Relaxed structures: Pm-3m PrHg(110) on Pm-3m RuAl(110)

2 cells of PrHg(110) on 3 of RuAl(110), with [1-10] along [1-11]; the film is strained by −4.6% and −4.6% in the plane and +5.2% along its normal. The learned potential PET-MAD placed the film on the substrate, for up to three pairs of terminations. DFT then relaxed up to 6 Å on each side of the interface, with the rest of the substrate held and the rest of the film rigid, and the same atoms of each slab alone.

The interface (18 Al, 10 Hg, 10 Pr and 18 Ru atoms), relaxed in r2SCAN+rVV10:
56
Lattice="2.9786 4.2124 0 -5.9573 4.2124 0 0 0 38.4" pbc="T T F"
Ru -2.975 2.103 6.698
Ru 0.003 2.103 6.698
Al -4.465 4.21 6.731
Al -1.486 4.21 6.731
Al 1.493 4.21 6.731
Ru -2.975 6.316 6.698
Al -1.487 2.102 8.77
Ru -2.977 4.208 8.803
Ru 0.002 4.208 8.803
Al -4.466 6.315 8.77
Al -1.487 6.315 8.77
Ru -2.977 8.421 8.803
Ru -2.977 2.105 10.873
Ru 0.002 2.105 10.873
Al -4.467 4.211 10.888
Al -1.488 4.211 10.888
Al 1.491 4.211 10.888
Ru -2.977 6.317 10.873
Al -1.496 2.109 12.972
Ru -5.956 4.211 12.995
Ru -2.978 4.208 13.01
Ru 0.002 4.214 13.01
Al -4.466 6.317 12.968
Al -1.48 6.314 12.972
Ru -2.977 2.105 15.102
Ru -0.015 2.109 15.052
Al -4.488 4.209 15.125
Al -1.488 4.211 15.15
Al 1.512 4.213 15.125
Ru -2.961 6.313 15.052
Al -4.467 6.317 16.99
Al -1.453 2.144 17.113
Al -1.523 6.278 17.113
Ru -3.047 4.218 17.3
Ru 0.073 4.205 17.3
Ru -5.955 4.211 17.351
Hg -4.503 3.249 19.64
Hg 1.535 5.179 19.64
Pr -1.484 4.214 19.681
Pr -4.461 6.32 19.96
Pr -2.975 2.111 22.37
Pr 0.003 0.006 22.572
Hg -0.025 3.192 22.889
Hg -2.946 5.243 22.89
Hg -1.484 1.061 25.513
Pr 1.494 2.114 25.513
Hg -4.463 3.167 25.513
Pr -1.484 4.22 25.513
Pr 0.003 6.311 28.266
Pr -2.976 8.417 28.266
Hg 0.004 3.152 28.868
Hg -2.975 5.258 28.868
Hg -1.48 1.054 31.054
Hg -4.459 3.161 31.054
Pr -1.482 4.215 31.611
Pr -4.461 6.321 31.611

The strained slab of Pm-3m PrHg(110) alone (10 Hg and 10 Pr atoms), relaxed in r2SCAN+rVV10:
20
Lattice="2.9786 4.2124 0 -5.9573 4.2124 0 0 0 25.6" pbc="T T F"
Pr -1.48 4.213 6.901
Pr -4.459 6.32 6.895
Hg -1.478 1.052 7.303
Hg -4.461 3.161 7.295
Hg -2.969 5.267 9.547
Hg 0.011 3.159 9.553
Pr -2.97 2.108 10.039
Pr -5.946 4.212 10.039
Hg -1.484 1.058 12.796
Hg -4.462 3.165 12.796
Pr -1.483 4.218 12.796
Pr -4.462 6.324 12.796
Pr 0.004 6.309 15.549
Pr -2.975 8.415 15.549
Hg 0.005 3.149 16.151
Hg -2.974 5.255 16.151
Hg -1.48 1.052 18.337
Hg -4.458 3.158 18.337
Pr -1.481 4.213 18.894
Pr -4.46 6.319 18.894
